Relaxed point defects in Pb5Zr4TiO15 (Cm)

Each is one defect in a periodic cell, named by the atoms that it adds and removes. Nearby atoms may have rearranged, and its site needn't be the most stable one. Unless it was free, the lattice is the bulk crystal's, which may come from another functional.

Tl in place of one Pb atom (O75Pb24Ti5TlZr20, charge -1), loosely relaxed in r2SCAN:
125
Lattice="-2.9797 -8.7986 -0.0044 -8.939 2.9329 -0.0131 -2.6842 -2.9329 -20.5685" pbc="T T T"
Tl -2.95 -2.944 -20.41
O -12.062 -8.84 -20.345
O -6.233 -8.718 -20.334
O -9.246 -5.89 -20.333
O -12.22 -3.003 -20.343
O -6.264 -2.889 -20.331
Zr -11.992 -8.799 -18.332
Zr -6.025 -8.809 -18.293
Zr -9.004 -5.852 -18.298
Zr -11.988 -2.941 -18.305
Zr -6.014 -2.936 -18.294
O -7.705 -10.166 -18.129
O -13.611 -7.378 -18.074
O -7.687 -7.388 -18.122
O -10.664 -7.266 -18.102
O -4.724 -7.255 -18.105
O -10.69 -4.489 -18.128
O -4.713 -4.479 -18.118
O -7.712 -4.294 -18.15
O -7.68 -1.529 -18.094
O -10.639 -1.426 -18.075
Pb -8.737 -8.778 -16.421
Pb -11.71 -5.896 -16.419
Pb -5.738 -5.88 -16.389
Pb -8.728 -2.897 -16.414
Pb -2.712 -2.957 -16.323
O -6.317 -8.775 -16.134
O -9.279 -5.868 -16.136
O -3.336 -5.864 -16.126
O -6.302 -2.938 -16.135
O -9.261 -0.013 -16.119
Zr -6.09 -8.794 -14.112
Zr -9.064 -5.859 -14.117
Zr -12.043 -2.937 -14.116
Zr -6.085 -2.933 -14.112
Zr -9.05 0.001 -14.095
O -4.774 -10.335 -13.958
O -10.747 -1.375 -13.974
O -7.749 -7.395 -13.919
O -10.731 -7.249 -13.936
O -4.781 -7.247 -13.94
O -10.718 -4.457 -13.921
O -4.766 -4.463 -13.927
O -7.744 -4.327 -13.92
O -7.742 -1.537 -13.92
O -4.776 -1.388 -13.933
Pb -8.777 -8.797 -12.184
Pb -5.804 -5.856 -12.181
Pb -11.749 -5.85 -12.177
Pb -8.771 -2.944 -12.173
Pb -2.826 -2.922 -12.183
O -6.373 -8.81 -11.929
O -9.36 -5.862 -11.927
O -3.401 -5.859 -11.924
O -6.373 -2.937 -11.922
O -9.373 -0.002 -11.932
Ti -6.007 -8.804 -10.089
Ti -8.988 -5.87 -10.093
Ti -3.029 -5.86 -10.085
Ti -6.002 -2.93 -10.087
Ti -8.991 -0.001 -10.093
O -10.852 -7.337 -10.013
O -7.858 -7.323 -9.997
O -4.884 -7.345 -9.996
O -10.85 -4.392 -10.011
O -7.866 -4.408 -9.995
O -4.877 -4.388 -9.985
O -10.841 -1.474 -9.999
O -7.861 -1.453 -10.003
O -4.875 -1.474 -9.994
O -1.898 -1.46 -9.985
Pb -11.837 -5.865 -8.371
Pb -5.867 -5.866 -8.341
Pb -8.842 -2.926 -8.345
Pb -2.886 -2.935 -8.334
Pb -5.859 -0.003 -8.341
O -9.453 -5.87 -8.151
O -6.449 -8.806 -8.139
O -3.477 -5.88 -8.136
O -6.459 -2.92 -8.144
O -9.431 0.002 -8.143
Zr -6.195 -8.815 -6.089
Zr -9.179 -5.863 -6.109
Zr -3.231 -5.876 -6.088
Zr -6.201 -2.918 -6.095
Zr -9.187 -0.011 -6.093
O -7.872 -7.402 -5.961
O -4.91 -4.473 -5.972
O -7.886 -4.313 -5.971
O -7.892 -1.554 -5.959
O -10.875 -1.39 -5.967
O -4.916 -1.364 -5.962
O -10.854 -7.266 -5.921
O -4.917 -7.244 -5.949
O -10.856 -4.476 -5.928
O -1.92 -1.553 -5.939
Pb -11.816 -5.891 -4.151
Pb -5.918 -5.862 -4.199
Pb -8.898 -2.963 -4.178
Pb -5.913 0.057 -4.178
Pb -2.925 -2.978 -4.148
O -9.42 -5.876 -3.977
O -3.534 -5.821 -3.956
O -6.492 -2.942 -3.961
O -9.492 -0.036 -3.958
O -3.513 0.016 -3.951
Zr -9.269 -5.867 -1.887
Zr -3.262 -5.909 -1.913
O -10.813 -4.407 -1.906
Zr -6.258 -2.917 -1.926
Zr -9.225 0.024 -1.911
Zr -3.27 -0.001 -1.915
O -7.87 1.492 -1.917
O -7.917 -7.412 -1.795
O -4.987 -7.204 -1.803
O -4.932 -4.431 -1.753
O -7.897 -4.338 -1.782
O -2.009 -4.308 -1.791
O -7.972 -1.578 -1.774
O -1.999 -1.574 -1.798
O -4.971 -1.357 -1.759
Pb -5.998 -5.814 -0.066
Pb -3.02 -3.017 -0.061
Pb -8.952 -2.945 -0.065
Pb -5.955 0.057 -0.033

Tl in place of one Pb atom (O75Pb24Ti5TlZr20, charge +1), loosely relaxed in r2SCAN:
125
Lattice="-2.9797 -8.7986 -0.0044 -8.939 2.9329 -0.0131 -2.6842 -2.9329 -20.5685" pbc="T T T"
Pb -11.631 -5.859 -20.571
Pb -5.648 -5.93 -20.535
Pb -11.553 -0.031 -20.439
O -12.117 -8.864 -20.301
O -6.291 -8.684 -20.324
O -9.182 -5.954 -20.322
O -12.242 -2.968 -20.323
O -6.276 -2.901 -20.333
Zr -11.958 -8.829 -18.26
Zr -6.036 -8.801 -18.287
O -13.664 -7.416 -18.258
Zr -9.001 -5.858 -18.284
Zr -11.976 -2.942 -18.27
Zr -6.035 -2.93 -18.305
O -10.687 -4.498 -18.185
O -4.726 -4.479 -18.182
O -10.701 -1.361 -18.209
O -7.689 -10.193 -18.144
O -4.733 -7.239 -18.104
O -7.656 -4.354 -18.058
O -7.657 -7.372 -17.986
O -10.654 -7.277 -18.047
O -7.665 -1.545 -17.987
Pb -5.83 -5.847 -16.477
Pb -2.85 -2.887 -16.463
Pb -11.682 -5.907 -16.379
Pb -8.703 -8.81 -16.328
Pb -8.617 -3.005 -16.249
O -6.235 -8.947 -16.114
O -9.318 -5.761 -16.125
O -3.304 -5.742 -16.104
O -6.176 -3.036 -16.071
O -9.408 0.088 -16.119
Zr -6.106 -8.769 -14.085
O -7.794 -7.413 -14.108
O -4.851 -7.142 -14.051
Zr -9.054 -5.851 -14.11
Zr -12.068 -2.949 -14.1
O -7.747 -1.532 -14.082
Zr -9.058 0.01 -14.115
O -10.787 -7.203 -14.033
O -7.695 -4.33 -13.964
Zr -6.024 -2.895 -14.037
O -10.708 -4.422 -13.898
O -4.816 -1.299 -13.911
O -10.65 -1.46 -13.763
O -4.877 -10.405 -13.694
O -4.462 -4.176 -13.496
Pb -8.878 -2.882 -12.256
Pb -8.841 -8.745 -12.185
Pb -11.744 -5.863 -12.136
Pb -5.808 -5.828 -12.083
Tl -2.664 -3.072 -12.134
O -6.464 -8.543 -11.961
O -3.452 -6.138 -11.922
O -9.339 -5.958 -11.929
O -6.501 -2.801 -11.941
O -9.148 -0.062 -11.926
O -2.159 -1.572 -10.341
O -11.026 -1.427 -10.3
Ti -6.086 -8.722 -10.145
Ti -3.072 -6 -10.117
Ti -8.977 -5.873 -10.073
O -4.979 -4.349 -10.106
Ti -6.117 -2.858 -10.125
Ti -8.917 -0.04 -10.079
O -4.864 -7.357 -9.975
O -10.8 -4.413 -10.002
O -7.868 -4.432 -10.001
O -4.974 -1.424 -10.045
O -10.8 -7.382 -9.932
O -7.812 -7.326 -9.921
O -7.844 -1.502 -9.875
Pb -3.033 -2.927 -8.559
Pb -5.901 -5.715 -8.358
Pb -5.871 0.021 -8.312
O -6.402 -8.93 -8.174
Pb -11.777 -5.909 -8.219
O -3.467 -5.781 -8.181
Pb -8.829 -3.034 -8.223
O -9.59 0.031 -8.22
O -9.416 -5.844 -8.131
O -6.433 -3.032 -8.119
Zr -9.234 -0.022 -6.162
Zr -6.215 -8.827 -6.127
O -10.919 -7.239 -6.092
Zr -9.172 -5.896 -6.055
Zr -3.246 -5.845 -6.116
Zr -6.198 -2.943 -6.064
O -7.915 -1.555 -6.068
O -7.848 -7.41 -6
O -10.906 -4.498 -6.042
O -7.931 -4.297 -5.968
O -4.861 -7.317 -5.917
O -4.936 -4.523 -5.926
O -10.863 -1.402 -5.908
O -4.885 -1.411 -5.915
O -1.878 -1.516 -5.821
Pb -12.002 -5.851 -4.352
Pb -8.928 -2.854 -4.219
Pb -5.883 -5.981 -4.132
Pb -2.884 -2.931 -4.11
Pb -5.869 -0.059 -4.081
O -9.524 -5.881 -3.973
O -6.55 -2.835 -3.958
O -9.388 -0.064 -3.963
O -3.478 -5.947 -3.947
O -3.507 0.04 -3.939
Zr -3.266 -5.89 -1.902
Zr -9.266 -5.845 -1.943
Zr -6.264 -2.944 -1.913
Zr -9.227 0.006 -1.911
Zr -3.267 -0.015 -1.88
O -7.944 -7.395 -1.803
O -4.976 -7.23 -1.775
O -4.959 -4.479 -1.842
O -7.937 -4.319 -1.787
O -1.973 -4.329 -1.782
O -1.975 -1.566 -1.81
O -5.003 -1.341 -1.839
O -7.928 -1.542 -1.681
O -7.882 1.496 -1.663
O -10.886 -4.468 -1.647
Pb -6.001 -5.833 -0.064
Pb -6.047 0.093 -0.106

Tl in place of one Pb atom (O75Pb24Ti5TlZr20, atomic moments summing to 0.8 μB), relaxed in r2SCAN:
125
Lattice="-2.9797 -8.7986 -0.0044 -8.939 2.9329 -0.0131 -2.6842 -2.9329 -20.5685" pbc="T T T"
Pb -11.593 -0.044 -20.46
Pb -11.577 -5.941 -20.428
O -6.239 -8.774 -20.341
O -12.226 -8.683 -20.317
O -9.173 -5.957 -20.302
O -6.175 -3.085 -20.331
O -12.34 -2.862 -20.343
Zr -11.959 -8.832 -18.265
Zr -6.044 -8.78 -18.305
Zr -8.98 -5.891 -18.256
O -10.703 -4.486 -18.26
Zr -12.009 -2.929 -18.318
Zr -6.038 -2.949 -18.299
O -10.731 -1.336 -18.276
O -10.714 -7.223 -18.164
O -7.664 -1.545 -18.238
O -7.647 -10.251 -18.077
O -13.662 -7.39 -18.132
O -7.703 -7.44 -18.087
O -4.713 -7.264 -18.087
O -7.669 -4.352 -18.052
O -4.691 -4.458 -17.983
Pb -11.759 -5.805 -16.455
Pb -2.843 -2.866 -16.474
Pb -8.678 -8.917 -16.3
Pb -5.695 -5.866 -16.303
Pb -8.684 -3.029 -16.268
O -9.285 -0.041 -16.154
O -6.288 -8.864 -16.117
O -9.355 -5.766 -16.142
O -12.171 -3.018 -16.14
O -6.328 -2.832 -16.117
Zr -6.067 -8.805 -14.087
Zr -9.084 -5.876 -14.115
O -7.802 -4.276 -14.062
Zr -12.023 -2.936 -14.105
Zr -6.075 -2.936 -14.076
Zr -9.079 0.007 -14.132
O -7.751 -7.392 -13.999
O -4.767 -7.255 -13.962
O -4.772 -4.484 -14.026
O -4.797 -1.362 -13.964
O -4.761 -10.34 -13.902
O -10.731 -7.259 -13.949
O -7.746 -1.515 -13.903
O -10.693 -1.425 -13.876
O -10.713 -4.458 -13.849
Pb -8.806 -8.755 -12.199
Pb -11.742 -5.882 -12.151
Pb -5.791 -5.881 -12.155
Pb -8.822 -2.891 -12.216
Pb -2.789 -2.946 -12.125
O -6.407 -8.735 -11.934
O -9.311 -5.917 -11.928
O -3.443 -5.845 -11.922
O -6.377 -2.99 -11.944
O -9.344 -0.001 -11.918
Ti -6.033 -8.762 -10.092
Ti -8.96 -5.864 -10.082
Ti -3.035 -5.872 -10.082
Ti -6.031 -2.945 -10.095
Ti -8.979 -0.015 -10.087
O -10.842 -7.346 -9.991
O -7.836 -7.323 -9.951
O -4.89 -7.325 -9.995
O -10.852 -4.392 -10.049
O -7.836 -4.419 -9.984
O -4.883 -4.387 -9.976
O -10.859 -1.463 -10.036
O -7.85 -1.462 -9.991
O -4.908 -1.485 -10.011
O -1.944 -1.446 -10.033
Pb -11.829 -5.881 -8.37
Pb -2.93 -2.9 -8.407
Pb -5.876 -5.841 -8.329
Pb -8.835 -2.931 -8.315
Pb -5.877 -0.037 -8.337
O -9.458 -5.815 -8.152
O -9.477 0.019 -8.154
O -6.442 -8.859 -8.135
O -3.452 -5.869 -8.129
O -6.452 -2.942 -8.132
Zr -6.226 -8.828 -6.086
Zr -9.192 -5.864 -6.108
Zr -3.252 -5.844 -6.08
Zr -6.202 -2.943 -6.074
Zr -9.202 0.027 -6.103
O -7.883 -7.392 -6.004
O -4.917 -7.271 -5.952
O -10.879 -7.227 -6.021
O -4.911 -4.487 -5.956
O -7.914 -4.293 -5.963
O -7.912 -1.549 -6.029
O -4.945 -1.352 -5.951
O -10.857 -4.453 -5.872
O -1.919 -1.549 -5.841
O -10.811 -1.439 -5.849
Pb -8.991 -2.845 -4.305
Pb -5.934 -5.961 -4.174
Pb -11.879 -5.818 -4.195
Pb -5.962 0.029 -4.217
Tl -2.84 -2.954 -4.022
O -6.535 -2.849 -3.963
O -9.461 -5.977 -3.947
O -3.565 -5.941 -3.945
O -9.26 -0.052 -3.94
O -3.568 0.135 -3.946
Zr -9.255 -5.852 -1.908
Zr -3.288 -5.899 -1.907
O -10.935 -4.512 -1.852
O -2.003 -4.306 -1.864
Zr -6.295 -2.924 -1.949
O -2.017 -1.579 -1.923
Zr -9.211 -0.021 -1.898
Zr -3.304 0.016 -1.91
O -5.016 -7.207 -1.788
O -4.945 -4.44 -1.763
O -4.98 -1.374 -1.769
O -7.894 -4.362 -1.725
O -7.937 -7.401 -1.645
O -7.903 -1.529 -1.615
O -7.896 1.499 -1.621
Pb -6.026 -5.761 -0.066
Pb -3.082 -2.906 -0.109
Pb -6.012 -0.01 -0.032

N in place of one O atom (NO74Pb25Ti5Zr20, charge -1), relaxed in r2SCAN:
125
Lattice="-2.9797 -8.7986 -0.0044 -8.939 2.9329 -0.0131 -2.6842 -2.9329 -20.5685" pbc="T T T"
Pb -11.63 -5.857 -20.567
Pb -8.642 -8.802 -20.546
Pb -5.661 -5.883 -20.526
Pb -8.642 -2.938 -20.548
Pb -2.685 -2.941 -20.542
O -12.218 -8.804 -20.338
O -6.263 -8.812 -20.324
O -9.254 -5.866 -20.331
O -12.214 -2.952 -20.331
O -6.257 -2.916 -20.324
Zr -11.978 -8.796 -18.295
Zr -6.012 -8.809 -18.279
Zr -8.995 -5.858 -18.288
Zr -11.972 -2.945 -18.285
Zr -6.01 -2.938 -18.281
O -13.655 -7.412 -18.155
O -7.702 -7.408 -18.168
O -4.745 -7.232 -18.175
O -7.709 -4.298 -18.183
O -10.684 -1.392 -18.164
O -7.715 -10.164 -18.14
O -10.67 -7.257 -18.129
O -10.682 -4.491 -18.142
O -4.718 -4.485 -18.15
O -7.688 -1.538 -18.126
Pb -8.71 -8.783 -16.383
Pb -5.725 -5.873 -16.366
Pb -8.689 -2.903 -16.355
Pb -11.645 -5.888 -16.324
Pb -2.722 -2.966 -16.312
O -9.305 -0.03 -16.179
O -6.31 -8.741 -16.147
O -9.245 -5.861 -16.142
O -3.345 -5.892 -16.135
O -6.298 -2.97 -16.148
Zr -6.078 -8.803 -14.112
O -10.727 -7.24 -14.068
Zr -9.03 -5.825 -14.094
Zr -12.023 -2.972 -14.101
Zr -6.052 -2.94 -14.109
O -7.751 -1.572 -14.054
O -10.747 -1.392 -14.054
Zr -9.036 -0.009 -14.123
O -4.765 -10.336 -14.049
O -10.704 -4.48 -14
O -4.764 -4.485 -13.967
O -4.791 -1.348 -14.018
O -7.723 -7.378 -13.916
O -4.775 -7.251 -13.939
O -7.712 -4.321 -13.946
Pb -8.753 -8.775 -12.195
Pb -11.768 -6.066 -12.164
Pb -5.789 -5.856 -12.197
Pb -8.772 -2.765 -12.159
Pb -2.716 -2.97 -12.148
N -9.308 -0.009 -11.958
O -6.356 -8.833 -11.934
O -9.388 -5.969 -11.947
O -3.372 -5.825 -11.93
O -6.376 -2.848 -11.949
Ti -6.003 -8.791 -10.085
Ti -9.012 -5.886 -10.106
Ti -3.027 -5.914 -10.086
Ti -6.018 -2.885 -10.097
Ti -8.973 -0.024 -10.126
O -10.815 -7.332 -9.963
O -7.853 -7.328 -10.004
O -4.882 -7.321 -10.018
O -10.839 -4.413 -9.988
O -7.895 -4.431 -10.02
O -4.919 -4.369 -10.017
O -10.83 -1.513 -9.972
O -7.826 -1.509 -9.966
O -4.873 -1.457 -9.97
O -1.882 -1.428 -9.952
Pb -11.833 -5.929 -8.351
Pb -5.895 -5.815 -8.401
Pb -8.86 -2.955 -8.373
Pb -5.872 0.027 -8.357
Pb -2.875 -2.959 -8.349
O -6.45 -8.772 -8.132
O -9.416 -5.883 -8.129
O -3.497 -5.849 -8.136
O -6.455 -2.978 -8.131
O -9.448 -0.002 -8.114
Zr -6.212 -8.799 -6.097
Zr -9.191 -5.869 -6.091
Zr -3.242 -5.874 -6.097
Zr -6.214 -2.935 -6.095
Zr -9.194 -0.013 -6.095
O -7.883 -7.407 -5.912
O -4.905 -7.26 -5.901
O -10.884 -7.243 -5.948
O -10.861 -4.468 -5.93
O -4.908 -4.474 -5.912
O -7.888 -4.325 -5.912
O -7.889 -1.551 -5.925
O -1.933 -1.543 -5.92
O -10.887 -1.383 -5.943
O -4.916 -1.383 -5.938
Pb -11.882 -5.865 -4.192
Pb -5.914 -5.871 -4.18
Pb -8.893 -2.941 -4.179
Pb -2.943 -2.94 -4.183
Pb -5.907 -0.01 -4.171
O -9.49 -5.874 -3.947
O -3.515 -5.861 -3.939
O -6.495 -2.926 -3.941
O -9.49 -0.002 -3.945
O -3.522 -0.02 -3.936
Zr -9.244 -5.871 -1.91
Zr -3.285 -5.87 -1.902
Zr -6.264 -2.937 -1.903
Zr -9.248 0 -1.908
Zr -3.281 -0.006 -1.897
O -7.945 -7.414 -1.764
O -4.976 -7.242 -1.767
O -10.926 -4.481 -1.759
O -7.957 -4.31 -1.773
O -7.95 -1.548 -1.758
O -4.978 -1.375 -1.75
O -7.957 1.554 -1.76
O -4.963 -4.476 -1.743
O -1.994 -4.315 -1.744
O -1.983 -1.546 -1.731

N in place of one O atom (NO74Pb25Ti5Zr20, charge +1), loosely relaxed in r2SCAN:
125
Lattice="-2.9797 -8.7986 -0.0044 -8.939 2.9329 -0.0131 -2.6842 -2.9329 -20.5685" pbc="T T T"
Pb -5.621 -5.876 -20.501
Pb -8.607 -2.904 -20.511
Pb -14.555 -8.74 -20.416
O -12.168 -8.897 -20.324
O -6.324 -8.815 -20.315
O -9.209 -5.965 -20.341
O -12.176 -2.855 -20.343
O -6.212 -2.911 -20.33
Zr -11.945 -8.833 -18.26
Zr -5.992 -8.8 -18.273
O -13.694 -7.486 -18.334
O -4.71 -7.248 -18.26
Zr -8.995 -5.914 -18.31
Zr -11.942 -2.996 -18.289
Zr -6.007 -2.942 -18.28
O -10.593 -4.472 -18.187
O -7.669 -4.36 -18.187
O -7.692 -10.197 -18.101
O -10.627 -7.3 -18.07
O -4.672 -4.465 -18.116
O -7.686 -1.584 -18.126
O -10.661 -1.416 -18.111
O -7.655 -7.434 -18.037
Pb -8.657 -8.823 -16.366
Pb -5.741 -5.796 -16.381
Pb -8.735 -3.115 -16.389
Pb -2.796 -2.98 -16.444
Pb -11.621 -5.962 -16.25
O -12.325 -8.68 -16.165
O -12.274 -3.001 -16.166
O -6.168 -8.953 -16.121
O -9.229 -5.781 -16.143
O -6.302 -3.044 -16.137
Zr -6.068 -8.896 -14.08
O -7.603 -7.39 -14.077
O -10.738 -7.22 -14.136
Zr -9.007 -5.96 -14.103
Zr -12.03 -2.953 -14.143
Zr -6.09 -2.982 -14.107
Zr -9.046 -0.068 -14.138
O -4.847 -4.598 -14.044
O -10.691 -4.465 -13.985
O -7.711 -1.549 -13.993
O -10.752 -1.373 -14.049
O -7.752 -4.353 -13.941
O -4.726 -1.467 -13.922
O -4.68 -7.38 -13.83
O -4.624 -10.309 -13.694
Pb -11.867 -5.892 -12.363
Pb -5.846 -5.982 -12.282
Pb -8.862 -3.118 -12.194
Pb -8.841 -9.074 -12.056
Pb -2.737 -3.072 -12.06
O -3.372 -5.774 -11.953
O -6.404 -8.77 -11.888
O -9.283 -5.87 -11.95
O -6.394 -2.933 -11.924
N -9.187 -0.025 -11.849
O -8.342 -0.888 -10.98
Ti -6.016 -8.707 -10.083
Ti -9.012 -5.923 -10.115
Ti -3.117 -5.823 -10.102
Ti -6.055 -3.137 -10.081
O -7.836 -7.289 -9.954
O -4.877 -7.303 -9.999
O -7.886 -4.3 -10.048
O -5.089 -1.489 -10.027
O -1.843 -1.365 -9.994
Ti -9.132 0.518 -9.96
O -10.732 -7.098 -9.897
O -4.88 -4.465 -9.931
O -10.828 -4.26 -9.949
O -11.005 -1.408 -9.938
Pb -9.035 -3.181 -8.305
Pb -5.84 -0.125 -8.281
Pb -5.887 -5.962 -8.186
Pb -11.817 -5.547 -8.202
Pb -2.898 -3.049 -8.19
O -6.577 -2.82 -8.193
O -6.47 -8.777 -8.144
O -3.513 -5.904 -8.081
O -9.37 -5.629 -8.1
O -9.365 -0.001 -8.135
Zr -6.196 -8.787 -6.065
Zr -6.262 -2.925 -6.131
O -10.872 -1.339 -6.096
O -4.955 -1.348 -6.056
Zr -9.175 0.001 -6.067
O -4.934 -7.222 -5.966
Zr -9.178 -5.859 -6.047
Zr -3.234 -5.813 -6.014
O -10.913 -4.47 -6.007
O -4.941 -4.456 -5.989
O -7.946 -4.23 -5.991
O -7.868 -7.378 -5.899
O -10.83 -7.244 -5.866
O -1.881 -1.499 -5.907
O -7.805 -1.447 -5.799
Pb -5.978 -0.057 -4.251
Pb -11.88 -5.878 -4.166
Pb -5.892 -5.753 -4.07
Pb -8.849 -2.944 -4.056
Pb -2.916 -2.777 -4.046
O -3.523 -0.138 -3.957
O -3.491 -5.842 -3.924
O -9.479 -5.712 -3.946
O -6.449 -2.994 -3.95
O -9.519 -0.025 -3.941
Zr -9.242 -5.887 -1.902
Zr -3.258 -5.872 -1.861
Zr -6.23 -2.924 -1.88
Zr -9.218 0.029 -1.889
Zr -3.282 -0.002 -1.91
O -7.933 1.574 -1.891
O -7.9 -7.394 -1.779
O -4.959 -7.253 -1.819
O -4.967 -4.508 -1.81
O -7.955 -4.301 -1.802
O -7.94 -1.559 -1.79
O -2.025 -1.603 -1.846
O -1.948 -4.347 -1.667
O -4.96 -1.38 -1.722
O -10.859 -4.433 -1.641
Pb -8.982 -2.956 -0.071
Pb -5.989 -5.898 -0.029

N in place of one O atom (NO74Pb25Ti5Zr20, charge +3, atomic moments summing to 1.5 μB), loosely relaxed in r2SCAN:
125
Lattice="-2.9797 -8.7986 -0.0044 -8.939 2.9329 -0.0131 -2.6842 -2.9329 -20.5685" pbc="T T T"
Pb -11.598 -5.969 -20.514
Pb -2.684 -2.932 -20.548
O -12.214 -8.86 -20.358
O -6.277 -8.787 -20.33
O -9.165 -5.872 -20.335
O -6.237 -2.994 -20.334
O -12.184 -2.856 -20.344
Zr -11.962 -8.851 -18.32
Zr -5.999 -8.793 -18.313
O -10.724 -7.219 -18.282
Zr -8.973 -5.916 -18.295
Zr -11.941 -2.956 -18.304
Zr -6.01 -2.941 -18.297
O -13.655 -7.436 -18.244
O -7.617 -10.266 -18.08
O -7.676 -7.462 -18.057
O -4.678 -7.267 -18.143
O -10.611 -4.472 -18.146
O -4.666 -4.466 -18.096
O -7.647 -4.386 -18.09
O -7.671 -1.584 -18.118
O -10.663 -1.385 -18.144
Pb -2.896 -2.905 -16.553
Pb -11.736 -5.908 -16.487
Pb -5.726 -5.823 -16.425
Pb -8.695 -3.017 -16.396
Pb -8.634 -8.84 -16.333
O -12.222 -8.675 -16.201
O -9.335 -5.969 -16.16
O -12.238 -2.949 -16.153
O -6.209 -8.936 -16.106
O -6.259 -3.012 -16.126
Zr -9.072 -6.007 -14.158
Zr -12.009 -2.93 -14.156
Zr -9.074 -0.039 -14.242
Zr -6.008 -8.834 -14.084
O -7.727 -7.514 -14.063
Zr -6.155 -2.967 -14.096
O -7.708 -1.531 -14.055
O -7.742 -4.428 -13.996
O -10.756 -7.271 -13.877
O -4.687 -7.297 -13.886
O -4.714 -4.452 -13.882
O -10.649 -4.436 -13.917
O -10.719 -1.347 -13.932
O -4.65 -1.541 -13.818
O -4.646 -10.325 -13.678
Pb -3.137 -2.984 -12.362
Pb -11.827 -5.814 -12.264
Pb -8.734 -8.893 -12.152
Pb -5.763 -5.903 -12.172
Pb -8.943 -3.343 -12.226
O -6.379 -8.711 -11.908
O -9.306 -5.811 -11.928
O -3.337 -5.786 -11.914
O -6.418 -3.043 -11.914
N -8.901 -0.34 -11.8
O -8.242 -0.963 -10.917
Ti -6.092 -8.666 -10.068
Ti -8.986 -5.921 -10.078
Ti -2.98 -5.65 -10.087
Ti -5.992 -3.096 -10.099
O -5.067 -1.482 -10.074
O -7.871 -7.355 -9.995
O -10.965 -7.166 -9.977
O -7.852 -4.418 -9.973
O -4.779 -4.417 -9.962
O -1.892 -1.356 -9.999
O -4.916 -7.314 -9.938
O -10.8 -4.195 -9.935
O -10.826 -1.264 -9.942
Ti -9.391 0.481 -9.802
Pb -11.861 -5.517 -8.289
Pb -5.882 -0.16 -8.286
Pb -5.837 -5.914 -8.162
Pb -8.983 -3.218 -8.223
O -6.547 -2.784 -8.21
O -6.525 -8.803 -8.14
O -3.441 -5.765 -8.098
O -9.437 -5.737 -8.129
Pb -3.013 -3.118 -8.005
O -9.373 0.085 -8.046
Zr -6.183 -8.776 -6.085
O -4.92 -7.199 -6.08
Zr -9.197 -5.902 -6.065
O -7.965 -4.245 -6.096
Zr -6.262 -2.906 -6.131
O -10.88 -1.334 -6.078
Zr -3.214 -5.846 -5.99
O -10.865 -4.455 -6.014
O -4.931 -4.439 -6.031
O -4.961 -1.344 -6.043
Zr -9.175 0.02 -5.969
O -7.851 -7.379 -5.877
O -1.917 -1.521 -5.902
O -10.81 -7.26 -5.789
O -7.841 -1.485 -5.786
Pb -5.933 -0.01 -4.22
Pb -11.842 -5.87 -4.058
Pb -5.917 -5.715 -4.105
Pb -8.889 -2.978 -4.117
O -6.485 -3.112 -3.972
Pb -2.948 -2.756 -4.02
O -3.494 -0.122 -3.964
O -3.526 -5.851 -3.934
O -9.42 -5.694 -3.949
O -9.537 -0.005 -3.915
Zr -9.217 -5.889 -1.904
Zr -3.245 -5.859 -1.875
Zr -6.245 -2.935 -1.908
Zr -9.209 -0.034 -1.88
Zr -3.263 0.016 -1.921
O -7.958 1.58 -1.892
O -7.921 -7.437 -1.784
O -4.938 -7.261 -1.765
O -10.887 -4.469 -1.752
O -4.978 -4.524 -1.805
O -7.908 -1.572 -1.819
O -2.007 -1.583 -1.823
O -4.935 -1.413 -1.775
O -7.902 -4.355 -1.694
O -1.975 -4.305 -1.72
Pb -5.98 -5.864 -0.065
Pb -2.974 -2.894 -0.005
Pb -5.936 -0.061 -0.018
